Relaxed structures: Fm-3m Ag(110) on Pbcm TlF(001)

8 cells of Ag(110) on 3 of TlF(001), with [1-10] along [100]; the film is strained by +4.7% and −1.6% in the plane and −0.5% along its normal. The learned potential PET-MAD placed the film on the substrate, for up to three pairs of terminations. DFT then relaxed up to 6 Å on each side of the interface, with the rest of the substrate held and the rest of the film rigid, and the same atoms of each slab alone.

The interface (Ag64F48Tl48), relaxed in r2SCAN+rVV10:
160
Lattice="0 6.0459 0 -16.0666 0 0 0 0 43.2" pbc="T T F"
Tl -10.716 1.529 6.61
Tl -5.361 1.529 6.61
Tl -0.005 1.529 6.61
Tl -13.398 4.522 6.622
Tl -8.043 4.522 6.622
Tl -2.687 4.522 6.622
F -13.141 2.143 6.734
F -7.785 2.143 6.734
F -2.43 2.143 6.734
F -15.824 3.913 6.735
F -10.469 3.913 6.735
F -5.113 3.913 6.735
F -10.995 2.135 9.12
F -5.64 2.135 9.12
F -0.284 2.135 9.12
F -13.677 3.912 9.127
F -8.321 3.912 9.127
F -2.966 3.912 9.127
Tl -13.468 1.449 9.181
Tl -8.113 1.449 9.181
Tl -2.757 1.449 9.181
Tl -10.796 4.594 9.188
Tl -5.441 4.594 9.188
Tl -0.085 4.594 9.188
Tl -15.997 1.437 11.739
Tl -10.641 1.437 11.739
Tl -5.286 1.437 11.739
F -13.052 2.188 11.739
F -7.696 2.188 11.739
F -2.341 2.188 11.739
F -15.729 3.858 11.739
F -10.374 3.858 11.739
F -5.018 3.858 11.739
Tl -13.319 4.609 11.739
Tl -7.963 4.609 11.739
Tl -2.608 4.609 11.739
Tl -13.459 1.437 14.261
Tl -8.103 1.437 14.261
Tl -2.748 1.437 14.261
F -11.048 2.188 14.261
F -5.693 2.188 14.261
F -0.337 2.188 14.261
F -13.726 3.858 14.261
F -8.37 3.858 14.261
F -3.015 3.858 14.261
Tl -10.781 4.609 14.261
Tl -5.425 4.609 14.261
Tl -0.07 4.609 14.261
Tl -15.997 1.437 16.783
Tl -10.641 1.437 16.783
Tl -5.286 1.437 16.783
F -13.052 2.188 16.783
F -7.696 2.188 16.783
F -2.341 2.188 16.783
F -15.729 3.858 16.783
F -10.374 3.858 16.783
F -5.018 3.858 16.783
Tl -13.319 4.609 16.783
Tl -7.963 4.609 16.783
Tl -2.608 4.609 16.783
Tl -13.459 1.437 19.305
Tl -8.103 1.437 19.305
Tl -2.748 1.437 19.305
F -11.048 2.188 19.305
F -5.693 2.188 19.305
F -0.337 2.188 19.305
F -13.726 3.858 19.305
F -8.37 3.858 19.305
F -3.015 3.858 19.305
Tl -10.781 4.609 19.305
Tl -5.425 4.609 19.305
Tl -0.07 4.609 19.305
Tl -10.669 1.452 21.816
F -7.731 2.185 21.827
F -2.325 2.192 21.832
F -15.762 3.874 21.824
F -10.358 3.867 21.833
Tl -7.891 4.605 21.849
Tl -2.635 4.609 21.812
Tl -15.922 1.454 21.851
Tl -5.332 1.479 21.944
F -13.079 2.172 21.858
F -5.046 3.891 21.858
Tl -13.364 4.586 21.936
Tl -2.643 1.364 24.214
Tl -10.684 4.716 24.213
F -0.336 2.195 24.308
F -8.373 3.886 24.306
Tl -8.257 1.465 24.36
F -11.02 2.308 24.357
F -5.823 2.284 24.354
F -13.848 3.799 24.354
F -2.984 3.771 24.354
Tl -0.219 4.617 24.357
Tl -13.403 1.427 24.464
Tl -5.369 4.654 24.462
Ag -15.025 0.042 26.722
Ag -6.987 0.024 26.723
Ag -11.018 2.991 26.736
Ag -15.01 3.052 26.696
Ag -6.979 3.059 26.695
Ag -2.984 3.12 26.734
Ag -11.018 0.019 26.758
Ag -2.986 0.046 26.762
Ag -8.983 1.534 28.033
Ag -4.986 1.562 28.045
Ag -0.967 1.567 28.027
Ag -8.999 4.547 28.026
Ag -13.019 4.553 28.044
Ag -0.949 4.578 28.033
Ag -13.03 1.532 28.052
Ag -4.997 4.579 28.052
Ag -15.028 0.035 29.52
Ag -11.003 0.033 29.526
Ag -6.995 0.034 29.52
Ag -2.97 0.037 29.527
Ag -15.027 3.057 29.506
Ag -11.005 3.053 29.51
Ag -6.995 3.059 29.506
Ag -2.971 3.064 29.509
Ag -13.017 1.548 30.938
Ag -8.998 1.549 30.935
Ag -4.983 1.551 30.936
Ag -0.966 1.551 30.934
Ag -13.016 4.567 30.936
Ag -9 4.567 30.934
Ag -4.984 4.569 30.938
Ag -0.964 4.569 30.935
Ag -15.025 0.036 32.367
Ag -11.008 0.036 32.367
Ag -6.992 0.036 32.367
Ag -2.975 0.036 32.367
Ag -15.025 3.059 32.367
Ag -11.008 3.059 32.367
Ag -6.992 3.059 32.367
Ag -2.975 3.059 32.367
Ag -13.018 1.55 33.779
Ag -9.001 1.55 33.779
Ag -4.984 1.55 33.779
Ag -0.968 1.55 33.779
Ag -13.018 4.573 33.779
Ag -9.001 4.573 33.779
Ag -4.984 4.573 33.779
Ag -0.968 4.573 33.779
Ag -15.027 0.037 35.273
Ag -11.01 0.037 35.273
Ag -6.994 0.037 35.273
Ag -2.977 0.037 35.273
Ag -15.027 3.06 35.273
Ag -11.01 3.06 35.273
Ag -6.994 3.06 35.273
Ag -2.977 3.06 35.273
Ag -13.021 1.548 36.576
Ag -9.004 1.548 36.576
Ag -4.987 1.548 36.576
Ag -0.971 1.548 36.576
Ag -13.021 4.571 36.576
Ag -9.004 4.571 36.576
Ag -4.987 4.571 36.576
Ag -0.971 4.571 36.576

The strained slab of Fm-3m Ag(110) alone (Ag64), relaxed in r2SCAN+rVV10:
64
Lattice="0 6.0459 0 -16.0666 0 0 0 0 23.04" pbc="T T F"
Ag -15.028 0.043 6.592
Ag -11.008 0.042 6.589
Ag -6.989 0.043 6.59
Ag -2.972 0.043 6.591
Ag -15.027 3.067 6.59
Ag -11.005 3.066 6.591
Ag -6.993 3.067 6.591
Ag -2.972 3.068 6.59
Ag -13.014 1.554 7.888
Ag -8.998 1.551 7.893
Ag -4.98 1.556 7.892
Ag -0.966 1.556 7.896
Ag -13.015 4.576 7.891
Ag -8.997 4.58 7.894
Ag -4.981 4.578 7.892
Ag -0.964 4.576 7.897
Ag -15.021 0.042 9.393
Ag -11.008 0.042 9.391
Ag -6.987 0.041 9.391
Ag -2.973 0.039 9.394
Ag -15.021 3.06 9.392
Ag -11.005 3.064 9.392
Ag -6.989 3.063 9.393
Ag -2.974 3.066 9.393
Ag -4.98 1.549 10.798
Ag -13.013 1.551 10.798
Ag -8.996 1.55 10.797
Ag -0.964 1.551 10.799
Ag -13.015 4.573 10.798
Ag -8.996 4.575 10.798
Ag -4.981 4.573 10.799
Ag -0.962 4.573 10.799
Ag -15.021 0.038 12.242
Ag -11.004 0.038 12.242
Ag -6.988 0.038 12.242
Ag -2.971 0.038 12.242
Ag -15.021 3.061 12.242
Ag -11.004 3.061 12.242
Ag -6.988 3.061 12.242
Ag -2.971 3.061 12.242
Ag -13.014 1.552 13.654
Ag -8.997 1.552 13.654
Ag -4.98 1.552 13.654
Ag -0.964 1.552 13.654
Ag -13.014 4.574 13.654
Ag -8.997 4.574 13.654
Ag -4.98 4.574 13.654
Ag -0.964 4.574 13.654
Ag -15.023 0.038 15.148
Ag -11.006 0.038 15.148
Ag -6.99 0.038 15.148
Ag -2.973 0.038 15.148
Ag -15.023 3.061 15.148
Ag -11.006 3.061 15.148
Ag -6.99 3.061 15.148
Ag -2.973 3.061 15.148
Ag -13.017 1.549 16.451
Ag -9 1.549 16.451
Ag -4.983 1.549 16.451
Ag -0.967 1.549 16.451
Ag -13.017 4.572 16.451
Ag -9 4.572 16.451
Ag -4.983 4.572 16.451
Ag -0.967 4.572 16.451
